Relaxed structures from a DFT study of a free-standing 0.7 nm thick (10-10) film of Ru (P63/mmc); 6 atomic layers, both faces Ru-terminated and cut 0.78 Å above the next layer, with 8.7 Cl atoms/nm² adsorbed in an ordered layer on the top face

They can include metastable forms, forms that only their symmetry keeps from distorting, and reference structures, such as a clean host or a free molecule. Many lattices were held, and may come from another functional.

A film (1 Cl and 6 Ru atoms), relaxed in PBEsol:
7
Lattice="2.7087 0 0 0 4.2646 0 0 0 20.5" pbc="T T F"
Ru 1.361 1.072 7.587
Ru 0.008 3.204 8.262
Ru 0.004 1.07 9.822
Ru 1.357 3.201 10.575
Ru 1.355 1.069 12.054
Ru 0.001 3.204 12.874
Cl 0.01 1.089 14.268

A film (1 Cl and 6 Ru atoms), relaxed in PBEsol:
7
Lattice="2.7087 0 0 0 4.2646 0 0 0 20.5" pbc="T T F"
Ru 1.362 1.071 7.655
Ru 0.009 3.203 8.274
Ru 0.007 1.07 9.867
Ru 1.36 3.203 10.579
Ru 1.36 1.071 12.142
Ru 0.003 3.2 12.886
Cl 2.704 3.223 15.106

A film (1 Cl and 6 Ru atoms), relaxed in PBEsol:
7
Lattice="2.7087 0 0 0 4.2646 0 0 0 20.5" pbc="T T F"
Ru 1.357 1.071 7.605
Ru 0.013 3.204 8.28
Ru 0.018 1.072 9.833
Ru 1.371 3.205 10.59
Ru 1.392 1.073 12.071
Ru 0 3.206 12.903
Cl 2.427 1.078 14.297

A film (1 Cl and 6 Ru atoms), relaxed in PBEsol:
7
Lattice="2.7087 0 0 0 4.2646 0 0 0 20.5" pbc="T T F"
Ru 1.359 0.972 7.606
Ru 0.005 3.104 8.236
Ru 0.005 0.972 9.825
Ru 1.359 3.104 10.544
Ru 1.359 0.972 12.087
Ru 0.005 3.104 12.871
Cl 1.359 3.104 14.794

A film (1 Cl and 6 Ru atoms), relaxed in PBEsol:
7
Lattice="2.7087 0 0 0 4.2646 0 0 0 20.5" pbc="T T F"
Ru 1.36 0.939 7.636
Ru 0.005 3.074 8.289
Ru 0.005 0.936 9.868
Ru 1.36 3.057 10.59
Ru 1.36 0.9 12.163
Ru 0.005 3.11 12.843
Cl 1.36 1.892 14.468

A film (1 Cl and 6 Ru atoms), relaxed in r2SCAN:
7
Lattice="2.7087 0 0 0 4.2646 0 0 0 20.5" pbc="T T F"
Ru 1.36 0.77 7.546
Ru 0.005 2.903 8.201
Ru 0.005 0.769 9.798
Ru 1.36 2.901 10.524
Ru 1.36 0.767 12.076
Ru 0.005 2.898 12.887
Cl 1.36 2.9 14.825

A film (1 Cl and 6 Ru atoms, net moment 0.8 μB), relaxed in r2SCAN:
7
Lattice="2.7087 0 0 0 4.2646 0 0 0 20.5" pbc="T T F"
Ru 1.36 0.769 7.543
Ru 0.005 2.901 8.203
Ru 0.005 0.769 9.793
Ru 1.36 2.901 10.525
Ru 1.36 0.768 12.068
Ru 0.005 2.9 12.894
Cl 1.36 2.9 14.831
